Relaxed structures: amorphous SiO2/HfO2 with an oxide layer of 50% Eu and 50% Ta

Each slab has the added oxide between SiO2 below and HfO2 above. Learned potentials melted, quenched and relaxed it. DFT then relaxed only its middle, for up to 12 steps.

A slab (Eu4Hf24O112Si24Ta4), relaxed in r2SCAN:
168
Lattice="10.5 0 0 0 10.5 0 0 0 30" pbc="T T F"
O 3.533 9.895 5.434
O 1.272 0.677 5.523
O 3.287 2.171 5.49
O 3.229 7.18 5.784
O 9.991 2.781 5.877
Si 2.821 0.724 6.037
O 2.45 4.68 6.001
O 9.232 0.253 6.226
O 5.011 3.895 6.178
Si 0.002 1.269 6.284
O 7.404 2.807 6.333
Si 3.462 3.5 6.397
Si 3.416 8.642 6.465
Si 2.376 6.126 6.695
Si 8.826 3.444 6.805
O 8.62 5.064 6.904
O 0.836 6.633 6.857
Si 6.089 3.212 7.181
O 1.993 8.897 7.261
O 4.726 8.61 7.398
O 7.237 9.408 7.352
Si 8.752 9.887 7.526
O 3.221 0.674 7.643
O 6.768 6.92 7.597
O 9.786 8.64 7.698
O 0.48 1.343 7.844
Si 0.744 7.982 7.787
O 5.498 1.942 8.003
O 3.233 3.182 7.996
Si 7.53 5.58 8.02
Si 6.188 8.374 8.016
O 6.457 4.384 8.232
O 3.021 6.167 8.21
O 9.069 2.975 8.347
Si 3.953 1.817 8.545
O 8.807 0.345 8.845
Si 9.789 1.639 8.904
O 1.105 7.508 9.32
O 8.048 5.801 9.581
Si 2.478 6.683 9.645
O 6.006 8.639 9.604
O 3.955 1.467 10.086
O 10.469 1.977 10.299
O 3.542 7.696 10.341
O 2.301 5.363 10.604
Si 5.122 7.855 10.717
O 5.691 6.347 10.751
Si 7.187 5.727 10.978
Si 3.761 1.825 11.645
O 6.915 4.264 11.593
Si 0.588 2.365 11.726
O 2.167 2.049 11.806
O 0.508 3.981 12.045
Si 1.514 5.225 12.012
O 4.653 3.083 12.054
O 7.861 6.649 12.122
O 5.216 8.648 12.136
O 0.898 6.734 12.229
O 4.27 0.6 12.534
O 10.179 1.51 12.75
Si 5.962 3.703 12.798
O 2.776 9.035 12.982
Si 4.341 9.611 13.1
O 2.495 5.356 13.385
Ta 2.084 7.423 13.587
O 5.279 4.914 13.723
Si 7.942 7.001 13.704
O 8.926 8.347 13.685
O 6.811 2.814 13.806
Si 0 1.212 14.305
O 6.537 7.446 14.402
O 0.231 10.096 14.475
O 8.638 5.82 14.555
O 3.616 7.122 14.636
O 1.279 2.056 14.708
O 4.813 9.662 14.663
Si 10.035 8.692 14.788
O 0.764 7.594 14.899
Ta 3.925 5.063 15.044
O 9.207 1.529 15.225
O 3.565 3.299 15.367
Eu 8.139 3.582 15.453
Ta 5.246 7.861 15.837
O 10.329 4.13 16.003
O 9.406 8.539 16.246
Hf 1.582 3.227 16.288
O 5.029 6.01 16.314
Eu 8.151 10.456 16.382
O 2.341 5.118 16.643
Eu 4.504 0.444 16.742
Eu 9.727 6.229 16.66
O 6.594 8.834 16.769
O 6.731 1.575 16.902
O 3.904 8.724 16.891
O 7.801 5.137 17.038
O 2.48 1.525 17.092
O 0.896 3.156 18.366
O 0.843 6.948 18.407
O 8.602 10.407 18.561
O 8.588 3.26 18.723
O 6.072 3.471 18.725
O 8.666 6.971 18.695
O 0.95 10.403 18.706
O 6.06 10.383 18.74
O 3.292 3.383 18.809
Hf 2.18 5.211 18.787
O 3.322 6.883 18.779
O 6.136 6.876 18.758
O 3.416 10.474 18.751
Hf 7.274 5.13 18.941
Hf 2.115 8.619 18.942
Ta 2.046 1.605 19.009
Hf 7.149 1.744 18.975
Hf 7.176 8.584 19.011
Hf 9.922 3.363 20.141
O 0.57 5.084 20.076
Hf 4.691 3.468 20.227
Hf 4.715 6.856 20.232
Hf 9.994 6.884 20.153
Hf 9.912 10.37 20.152
O 0.59 8.597 20.325
Hf 4.727 10.39 20.272
O 0.55 1.661 20.366
O 5.752 1.683 20.458
O 5.801 5.156 20.519
O 5.8 8.629 20.513
O 3.218 1.601 20.638
O 8.528 1.554 20.629
O 8.589 5.137 20.603
O 3.274 5.164 20.622
O 3.259 8.677 20.61
O 8.552 8.698 20.601
O 4.42 3.392 22.285
O 9.672 3.387 22.301
O 4.421 6.894 22.281
O 9.672 6.889 22.302
O 4.419 10.395 22.284
O 9.67 10.385 22.298
O 1.894 3.392 22.483
O 7.146 3.395 22.489
O 1.891 6.892 22.478
O 7.148 6.897 22.49
O 1.892 10.389 22.48
O 7.144 10.398 22.491
Hf 3.011 1.641 22.766
Hf 8.262 1.645 22.785
Hf 3.01 5.144 22.765
Hf 8.263 5.145 22.785
Hf 3.01 8.642 22.763
Hf 8.262 8.648 22.784
Hf 0.431 3.389 23.88
Hf 5.672 3.396 23.872
Hf 0.43 6.89 23.88
Hf 5.672 6.897 23.87
Hf 0.43 10.388 23.878
Hf 5.671 10.397 23.873
O 4.381 1.648 24.241
O 4.379 5.149 24.239
O 4.38 8.646 24.237
O 1.581 1.638 24.297
O 6.822 1.648 24.308
O 9.639 1.639 24.254
O 1.578 5.143 24.297
O 6.82 5.147 24.302
O 9.635 5.137 24.258
O 1.579 8.637 24.298
O 6.819 8.648 24.303
O 9.635 8.645 24.257

A slab (Eu4Hf24O112Si24Ta4), relaxed in r2SCAN:
168
Lattice="10.5 0 0 0 10.5 0 0 0 29" pbc="T T F"
O 6.418 1.572 5.033
O 4.098 6.416 5.034
O 6.151 4.342 5.059
O 1.29 6.825 5.078
O 8.534 3.008 5.206
O 9.166 7.465 5.178
O 7.341 9.453 5.34
O 0.769 2.7 5.605
Si 6.956 3.012 5.602
O 6.619 6.899 5.61
O 4.811 10.078 5.598
O 10.021 4.987 5.668
Si 5.498 5.743 5.666
Si 6.309 0.128 5.792
Si 10.364 6.546 5.808
Si 2.75 7.057 5.773
Si 7.791 7.989 5.893
Si 9.867 3.431 6.013
O 2.774 8.665 6.004
O 2.642 0.963 6.063
Si 3.431 10.082 6.427
Si 2.055 2.389 6.561
O 3.116 3.634 6.582
O 6.863 2.955 7.236
O 5.06 5.32 7.173
O 2.64 6.227 7.167
O 6.517 0.387 7.377
O 10.346 6.828 7.42
Si 3.524 4.917 7.526
O 8.091 8.083 7.501
O 9.66 3.035 7.588
O 3.594 10.123 8.033
O 1.585 2.335 8.119
Si 6.589 1.735 8.263
Si 9.029 7.041 8.34
O 8.13 5.674 8.514
Si 0.215 2.866 8.812
O 5.129 2.112 8.905
O 1.196 9.564 9.036
O 3.641 4.391 9.071
Si 2.767 9.884 9.398
O 7.597 1.658 9.491
O 0.349 4.252 9.648
O 9.087 10.046 9.576
O 9.739 7.633 9.68
Si 4.753 3.424 9.796
O 10.207 1.764 9.855
Si 10.361 9.123 9.877
O 6.163 4.246 9.979
Si 7.386 5.314 9.954
O 3.343 8.539 10.113
Si 8.843 0.993 10.259
O 3.035 0.573 10.472
O 6.738 6.706 10.49
O 8.599 4.873 10.932
Si 10.173 4.484 11.131
O 4.126 2.835 11.197
O 0.353 9.375 11.404
Si 3.56 8.123 11.641
O 8.582 0.954 11.838
Si 3.531 1.419 11.791
O 0.509 5.625 11.922
O 2.825 6.723 11.928
Si 6.618 7.519 11.873
O 5.101 8.169 12.031
O 7.596 8.751 12.03
O 10.304 3.251 12.077
O 2.715 9.178 12.644
O 4.668 0.678 12.779
Si 1.056 9.114 12.8
O 2.339 1.437 12.904
Si 1.552 6.343 12.867
Eu 6.927 0.013 13.124
O 6.713 6.464 13.14
Eu 10.332 1.669 13.411
O 0.659 7.652 13.351
O 0.584 10.065 13.977
O 2.151 5.911 14.306
Hf 3.296 0.198 14.465
O 8.305 0.949 14.517
Ta 6.817 7.077 14.931
O 7.253 8.859 14.853
O 4.72 7.2 15.028
O 10.056 2.942 15.183
O 8.681 6.699 15.168
O 2.696 8.961 15.355
Eu 9.734 8.788 15.496
O 2.503 1.488 15.649
O 4.982 0.089 15.664
Ta 2.937 7.142 15.67
Eu 9.993 5.04 15.976
Hf 8.668 1.952 16.171
O 1.641 4.255 16.202
O 4.448 3.639 16.347
O 7.923 3.927 16.28
O 10.057 0.296 16.436
O 0.786 7.257 16.498
O 6.445 6.163 16.662
Ta 2.739 2.993 16.821
O 6.76 1.72 17.071
Hf 6.192 4.081 17.255
O 3.476 6.749 17.419
Ta 5.616 0.188 17.454
O 6.755 9.019 17.684
O 9.426 8.85 18.04
O 4.376 1.532 18.115
O 9.675 5.657 18.134
O 9.318 1.953 18.161
Hf 5.512 7.315 18.162
O 4.372 9.152 18.169
Hf 0.117 0.326 18.314
O 1.705 1.533 18.386
Hf 0.338 7.347 18.523
O 2.564 3.819 18.623
O 5.171 5.309 18.582
O 1.348 9.238 18.814
O 7.19 3.777 19.04
O 6.942 0.329 19.403
O 7.12 7.126 19.419
Hf 8.02 9.02 19.482
Hf 3.43 5.369 19.566
O 1.928 6.828 19.578
Hf 3.215 1.976 19.68
Hf 8.098 2.04 19.683
Hf 8.432 5.395 19.677
Hf 3.079 8.82 19.675
O 9.472 0.172 20.08
O 4.398 7.259 20.074
O 9.544 7.212 20.172
O 3.822 0.131 20.251
O 4.273 3.595 20.287
O 9.375 3.686 20.258
O 3.024 1.921 21.791
O 8.274 1.921 21.794
O 3.024 5.423 21.792
O 8.274 5.422 21.794
O 3.025 8.921 21.791
O 8.274 8.92 21.793
O 0.301 1.919 21.994
O 5.553 1.921 21.989
O 0.302 5.418 21.992
O 5.553 5.42 21.988
O 0.302 8.919 21.991
O 5.552 8.921 21.988
Hf 4.441 0.172 22.276
Hf 9.691 0.167 22.279
Hf 4.441 3.671 22.274
Hf 9.69 3.668 22.28
Hf 4.44 7.17 22.274
Hf 9.69 7.168 22.279
Hf 1.777 1.918 23.379
Hf 7.026 1.919 23.379
Hf 1.778 5.417 23.379
Hf 7.027 5.42 23.379
Hf 1.778 8.917 23.378
Hf 7.026 8.92 23.378
O 3.074 0.17 23.748
O 3.073 3.67 23.747
O 3.074 7.171 23.75
O 0.632 0.167 23.804
O 5.881 0.171 23.801
O 8.323 0.169 23.751
O 0.632 3.668 23.807
O 5.881 3.671 23.802
O 8.322 3.671 23.753
O 0.634 7.168 23.803
O 5.882 7.171 23.8
O 8.323 7.17 23.753

A slab (Eu4Hf24O112Si24Ta4), relaxed in r2SCAN:
168
Lattice="10.5 0 0 0 10.5 0 0 0 30" pbc="T T F"
O 5.259 4.156 5.533
O 2.559 4.74 5.464
O 4.433 6.752 5.477
O 10.474 4.151 5.801
Si 4.066 5.213 5.911
O 2.59 8.597 5.91
O 5.955 1.586 6.018
O 5.133 9.379 5.973
O 7.864 3.404 6.211
O 10.284 9.016 6.188
Si 4.122 8.143 6.316
Si 6.244 3.152 6.398
Si 1.242 4.993 6.415
O 0.971 6.608 6.447
O 7.634 10.082 6.475
Si 6.064 0.06 6.632
Si 1.165 8.214 6.618
Si 9.262 3.897 6.875
Si 8.955 9.348 7.114
O 3.843 5.244 7.51
O 9.126 5.378 7.517
O 8.441 7.936 7.688
O 5.896 3.523 7.944
O 4.256 7.725 7.915
O 1.379 4.453 7.967
O 5.434 0.229 8.132
O 9.848 2.943 8.09
O 1.408 8.662 8.151
O 6.817 6.023 8.291
O 9.446 10.3 8.328
Si 8.358 6.497 8.367
Si 3.867 6.323 8.704
Si 6.134 4.733 9.005
O 7.783 1.872 9.108
Si 0.545 3.571 9.064
O 2.458 6.537 9.4
Si 8.627 0.519 9.477
Si 1.625 7.904 9.584
Si 5.804 0.056 9.7
O 4.863 5.525 9.713
O 1.654 2.749 9.883
O 7.349 10.056 9.898
O 8.43 6.644 9.967
O 10.25 4.371 10.245
O 0.22 7.505 10.165
O 6.833 4.022 10.292
Si 7.059 2.446 10.446
O 2.747 0.67 10.485
O 9.741 0.995 10.536
O 5.671 1.519 10.533
O 4.831 9.591 10.541
O 2.389 8.658 10.778
Si 9.438 7.224 11.071
Si 2.162 1.989 11.236
Si 3.341 9.859 11.187
O 8.989 8.672 11.653
O 7.811 1.991 11.796
Si 10.439 4.638 11.87
Si 9.607 1.758 11.986
O 0.897 1.703 12.245
O 3.394 2.548 12.172
O 9.655 6.052 12.167
O 1.454 4.755 12.316
O 9.688 3.335 12.593
O 3.513 10.188 12.755
Eu 5.196 1.293 13.023
O 9.43 0.538 13.114
Si 8.944 9.463 13.066
O 7.447 9.457 13.614
Eu 3.094 4.336 13.669
O 9.883 8.574 14.004
O 5.226 3.233 14.324
O 2.316 8.127 14.461
O 5.227 9.975 14.584
Eu 0.328 1.837 14.77
O 5.89 7.176 14.912
Hf 3.215 9.876 14.909
O 1.286 10.43 15.071
O 3.738 1.425 15.177
O 1.651 3.613 15.168
Ta 6.583 8.807 15.247
Ta 0.672 8.298 15.321
O 3.441 5.525 15.619
Si 4.976 2.349 15.694
O 0.543 6.478 15.8
O 7.902 5.336 15.85
O 6.317 1.465 16.003
O 8.994 1.451 15.97
O 8.176 8.54 16.308
Eu 5.547 5.608 16.438
Hf 1.782 5.11 16.588
O 3.373 9.13 16.754
O 4.666 3.351 16.932
O 0.41 8.944 17.074
O 10.456 4.084 17.211
O 5.906 9.024 17.176
Ta 7.772 1.571 17.332
Ta 8.701 4.965 17.415
O 7.545 3.421 17.582
Si 4.43 8.718 17.891
O 6.988 6.186 18.201
O 4.599 7.114 18.191
O 1.887 6.596 18.312
Hf 7.777 8.308 18.261
O 2.41 4.144 18.366
O 9.466 6.637 18.39
O 7.669 10.45 18.486
O 5.82 1.647 18.638
O 9.63 1.61 18.551
O 2.422 1.764 18.755
Hf 0.557 8.052 18.788
Hf 4.206 2.855 18.863
Hf 0.584 3.037 19.017
O 4.085 9.74 19.192
O 9.149 4.095 19.367
O 9.263 8.88 19.515
O 4.596 4.647 19.661
O 6.352 8.584 19.737
O 1.099 9.647 19.805
Hf 5.803 6.469 19.944
Hf 6.047 0.196 20.017
Hf 2.549 5.625 19.963
Hf 9.487 0.321 20.075
Hf 2.548 0.372 20.153
Hf 9.579 5.689 20.319
O 0.912 4.43 20.39
O 4.295 1.496 20.628
O 0.675 1.561 20.634
O 0.755 6.912 20.617
O 7.736 1.136 20.711
O 7.75 6.54 20.687
O 4.011 6.923 20.717
O 2.475 0.304 22.296
O 5.973 0.305 22.296
O 9.477 0.305 22.296
O 2.473 5.555 22.294
O 5.975 5.556 22.295
O 9.476 5.555 22.293
O 2.475 2.83 22.488
O 5.975 2.83 22.49
O 9.472 2.831 22.488
O 2.474 8.082 22.486
O 5.975 8.082 22.489
O 9.474 8.081 22.488
Hf 0.723 1.715 22.778
Hf 4.224 1.715 22.779
Hf 7.723 1.716 22.779
Hf 0.723 6.966 22.776
Hf 4.224 6.966 22.777
Hf 7.724 6.966 22.777
Hf 2.475 4.301 23.877
Hf 5.975 4.302 23.878
Hf 9.474 4.302 23.877
Hf 2.475 9.551 23.878
Hf 5.975 9.552 23.879
Hf 9.476 9.551 23.879
O 0.725 0.346 24.253
O 4.224 0.345 24.254
O 7.724 0.344 24.253
O 0.724 3.154 24.3
O 4.224 3.155 24.303
O 7.724 3.154 24.306
O 0.723 5.596 24.251
O 4.223 5.596 24.251
O 7.726 5.595 24.25
O 0.725 8.403 24.302
O 4.223 8.404 24.303
O 7.725 8.403 24.305

A slab (Eu4Hf24O112Si24Ta4), relaxed in r2SCAN:
168
Lattice="10.5 0 0 0 10.5 0 0 0 30" pbc="T T F"
O 8.712 0.802 5.432
O 0.924 1.578 5.546
O 3.571 0.845 5.599
O 3.072 6.178 5.587
O 9.361 3.34 5.674
O 2.744 3.464 5.687
O 6.132 10.405 5.83
O 8.337 8.736 5.873
Si 9.87 1.815 6.011
O 0.664 5.128 5.995
Si 2.43 1.911 6.116
O 8.807 6.131 6.083
O 4.128 8.732 6.057
Si 2.249 4.91 6.236
Si 7.721 10.218 6.175
Si 9.651 4.77 6.417
Si 4.583 10.281 6.357
Si 3.612 7.319 6.644
Si 8.448 7.494 6.913
O 4.711 6.505 7.522
O 9.931 1.533 7.615
O 7.008 7.413 7.607
O 2.51 1.845 7.743
O 2.352 7.602 7.653
O 7.852 10.403 7.788
O 2.392 4.998 7.861
O 4.439 0.126 7.959
O 9.295 4.494 7.99
O 9.434 7.773 8.191
O 7.606 2.42 8.284
O 6.715 4.896 8.372
Si 6.062 6.389 8.382
Si 8.604 1.15 8.469
Si 7.96 3.932 8.742
Si 2.115 6.365 8.692
Si 3.667 1.329 8.761
O 4.771 2.489 9.137
O 0.679 6.463 9.386
Si 9.797 7.223 9.662
O 5.886 6.825 9.946
O 8.819 0.855 10.017
O 3.057 6.192 9.987
O 3.236 0.678 10.128
O 8.162 3.813 10.342
O 8.821 6.152 10.369
Si 5.168 2.825 10.769
O 1.444 9.678 10.787
O 9.881 8.303 10.874
O 5.489 4.46 10.966
O 1.018 1.771 11.066
O 6.53 1.931 11.069
Si 2.099 0.587 11.219
Si 7.969 1.265 11.336
Si 9.016 4.827 11.281
Si 5.531 6.03 11.306
O 10.47 4.142 11.371
Si 2.699 6.186 11.573
Si 0.716 8.609 11.723
O 4.076 2.52 11.88
Si 0.083 2.66 12.046
O 4.203 6.729 12.038
O 1.617 7.303 11.951
O 9.055 2.085 12.245
O 7.772 10.352 12.159
O 2.456 4.876 12.382
O 6.467 6.418 12.613
O 2.6 0.396 12.767
O 8.572 5.043 12.826
O 0.603 9.243 13.222
O 0.736 2.64 13.498
Eu 2.976 3.265 13.674
Si 7.268 5.452 13.71
Si 1.912 9.957 13.931
Ta 7.457 10.357 14.016
O 6.344 4.208 14.081
O 6.797 1.525 14.207
Eu 4.72 7.491 14.222
O 6.137 9.176 14.333
O 3.033 8.97 14.6
O 7.455 6.373 15.045
O 1.478 0.389 15.151
O 8.959 10.214 15.199
O 3.646 5.828 15.366
O 4.34 2.799 15.611
Hf 6.382 2.886 15.649
Eu 0.088 2.163 15.658
O 1.748 3.522 15.704
O 8.481 3.059 16.213
O 5.259 7.478 16.472
Eu 2.832 9.928 16.846
O 6.283 1.313 16.924
O 0.636 8.876 16.935
O 6.63 4.542 16.956
Hf 6.951 6.589 17.019
Ta 9.439 9.564 17.002
Hf 3.048 3.052 17.079
Ta 3.682 6.357 17.168
O 8.127 8.206 17.177
O 1.968 1.446 17.443
O 9.792 0.902 17.499
O 2.628 7.79 17.66
O 2.574 4.899 17.863
Ta 8.277 3.791 18.011
O 10.186 3.37 18.399
O 8.207 5.647 18.642
O 4.956 6.203 18.626
O 4.482 10.141 18.585
O 4.428 2.757 18.677
Hf 5.869 1.194 18.81
O 0.24 6.418 18.965
O 9.808 9.434 18.969
Hf 0.561 1.225 19.141
O 7.313 2.763 19.117
Hf 1.054 8.241 19.16
O 1.914 10.152 19.391
Hf 1.018 4.59 19.464
O 7.208 0.145 19.777
O 1.839 2.668 19.823
O 2.683 7.851 20.265
Hf 9.148 6.501 20.437
Hf 3.777 9.692 20.412
Hf 3.748 3.115 20.535
O 2.677 4.97 20.497
Hf 4.181 6.384 20.524
O 7.829 7.913 20.512
Hf 8.645 9.711 20.602
O 10.164 0.868 20.836
O 4.632 1.147 20.822
O 10.24 4.779 20.944
O 10.407 8.068 20.95
O 5.092 4.586 20.988
O 5.029 8.201 20.976
O 3.801 2.861 22.599
O 9.056 2.879 22.598
O 3.807 6.35 22.605
O 9.059 6.379 22.597
O 3.8 9.873 22.608
O 9.053 9.868 22.606
O 1.078 2.872 22.8
O 6.33 2.87 22.786
O 1.086 6.373 22.797
O 6.332 6.366 22.788
O 1.079 9.87 22.813
O 6.325 9.871 22.802
Hf 5.209 1.122 23.088
Hf 10.467 1.122 23.091
Hf 5.21 4.617 23.082
Hf 10.466 4.625 23.084
Hf 5.218 8.116 23.086
Hf 10.466 8.12 23.095
Hf 2.55 2.868 24.187
Hf 7.794 2.874 24.179
Hf 2.55 6.364 24.189
Hf 7.8 6.37 24.179
Hf 2.551 9.868 24.196
Hf 7.798 9.872 24.187
O 9.087 4.629 24.549
O 1.399 1.123 24.621
O 3.84 1.121 24.564
O 6.647 1.127 24.611
O 9.086 1.128 24.553
O 1.397 4.622 24.616
O 3.84 4.608 24.559
O 6.645 4.621 24.608
O 1.401 8.114 24.626
O 3.842 8.112 24.553
O 6.651 8.118 24.61
O 9.089 8.121 24.562

A slab (Eu4Hf24O112Si24Ta4), relaxed in r2SCAN:
168
Lattice="10.5 0 0 0 10.5 0 0 0 30" pbc="T T F"
O 4.519 5.859 5.397
O 6.736 7.377 5.536
O 4.384 8.617 5.499
O 4.951 3.143 5.732
O 5.227 0.574 5.934
O 8.844 5.83 5.875
Si 5.155 7.275 5.92
O 8.979 3.137 6.073
O 2.621 10.382 6.186
O 0.638 4.596 6.331
Si 4.517 4.554 6.388
Si 4.161 9.939 6.405
Si 8.043 7.101 6.471
O 9.036 8.365 6.533
O 8.569 0.456 6.58
O 1.422 2.11 6.641
Si 9.541 4.578 6.59
Si 5.426 1.963 6.749
Si 8.461 1.982 7.095
O 3.075 4.313 7.082
Si 1.598 0.597 7.222
Si 1.624 3.633 7.195
O 6.899 2.22 7.314
Si 9.264 9.726 7.37
O 0.322 10.137 7.414
O 5.689 4.797 7.495
O 5.017 7.252 7.547
O 7.51 6.721 7.969
O 4.37 9.854 8.045
O 4.508 1.939 8.103
O 9.303 4.631 8.224
Si 6.006 6.187 8.267
O 9.339 2.092 8.477
O 2.257 0.732 8.7
O 1.1 3.578 8.748
O 8.564 9.489 8.837
Si 3.866 0.668 8.886
Si 10.008 3.449 9.109
O 6.036 6.144 9.883
O 4.101 0.6 10.442
Si 8.358 9.55 10.437
O 9.762 3.407 10.694
O 7.832 8.053 10.821
O 7.285 0.048 11.011
Si 7.073 6.659 11.025
O 9.867 9.91 11.083
O 8.376 5.667 11.287
Si 3.556 0.359 11.957
O 1.87 0.25 12.111
Si 9.273 2.857 12.153
Si 0.223 0.024 12.296
O 7.829 2.338 12.402
O 6.169 6.606 12.38
O 10.468 1.707 12.519
O 1.909 4.035 12.64
Si 9.264 5.729 12.631
O 0.319 6.254 12.605
O 4.537 9.825 12.608
O 3.758 1.823 12.664
Eu 6.341 0.735 12.798
O 9.496 4.184 13.175
Si 1.637 5.493 13.218
Hf 1.931 2.228 13.488
O 2.964 6.457 13.461
O 8.361 6.585 13.718
O 10.478 9.792 13.678
Si 6.691 6.498 13.9
O 7.275 9.906 14.432
O 6.437 5.086 14.624
O 6.066 7.665 14.819
O 1.539 5.285 14.91
O 0.744 2.728 15.028
O 2.826 1.325 15.1
Si 2.968 6.171 15.091
O 5.036 2.898 15.278
Eu 9.218 9.058 15.264
O 4.88 10.102 15.433
Si 6.207 9.18 15.454
O 8.081 3.012 15.614
O 10.029 6.892 15.624
Eu 9.883 4.332 15.686
O 4.157 5.362 15.742
Si 5.492 4.38 15.762
O 2.496 7.374 16.081
O 9.469 0.573 16.281
Ta 4.388 1.297 16.259
O 6.308 1.247 16.839
Eu 1.171 1.416 16.84
Ta 8.161 1.773 16.938
O 6.906 8.976 16.909
Ta 0.797 7.126 16.959
O 6.141 4.409 17.242
O 10.44 8.824 17.221
O 3.234 2.901 17.3
O 3.183 0.221 17.43
O 9.905 2.904 17.505
O 0.342 5.42 17.653
O 7.797 2.372 18.81
O 1.536 7.713 18.812
O 4.851 7.918 18.843
O 8.437 10.413 18.817
O 1.426 2.47 18.998
O 8.452 7.813 19.015
Hf 6.724 9.146 19.003
Hf 3.268 9.417 18.951
O 1.265 10.3 18.988
O 5.084 10.336 18.998
O 4.971 2.522 19.094
Ta 3.237 3.511 19.099
O 8.445 4.84 19.081
Hf 6.527 3.984 19.177
Hf 10.37 4.028 19.225
Hf 10.034 9.225 19.25
O 4.447 5.012 19.405
O 1.873 4.873 19.656
Hf 8.381 6.42 20.431
Hf 4.968 6.726 20.418
Hf 1.341 1.159 20.53
Hf 5.045 1.157 20.545
Hf 8.332 1.297 20.477
Hf 1.353 6.639 20.51
O 3.177 0.092 20.598
O 6.593 5.464 20.587
O 6.769 0.073 20.727
O 10.181 5.495 20.686
O 10.06 0.164 20.762
O 10.094 2.703 20.841
O 6.615 7.945 20.836
O 3.154 2.633 20.902
O 3.151 7.669 20.911
O 10.268 7.985 20.894
O 6.662 2.676 20.996
O 1.411 1.514 22.591
O 4.903 1.512 22.592
O 8.398 1.512 22.593
O 1.407 6.77 22.566
O 4.9 6.766 22.57
O 8.399 6.767 22.567
O 1.407 4.041 22.776
O 4.903 4.038 22.786
O 8.403 4.038 22.782
O 1.409 9.297 22.764
O 4.912 9.295 22.767
O 8.407 9.296 22.765
Hf 3.159 8.178 23.046
Hf 6.657 8.177 23.049
Hf 10.158 8.181 23.045
Hf 3.154 2.923 23.078
Hf 6.652 2.924 23.079
Hf 10.155 2.926 23.074
Hf 1.41 0.257 24.169
Hf 4.91 0.256 24.171
Hf 8.408 0.256 24.17
Hf 1.406 5.519 24.155
Hf 4.903 5.519 24.162
Hf 8.404 5.518 24.157
O 10.157 1.552 24.544
O 3.152 6.81 24.524
O 6.652 6.811 24.525
O 10.154 6.811 24.516
O 3.156 1.55 24.553
O 6.652 1.553 24.554
O 3.151 4.368 24.599
O 6.655 4.371 24.597
O 10.157 4.371 24.591
O 3.161 9.607 24.583
O 6.661 9.607 24.588
O 10.159 9.608 24.583
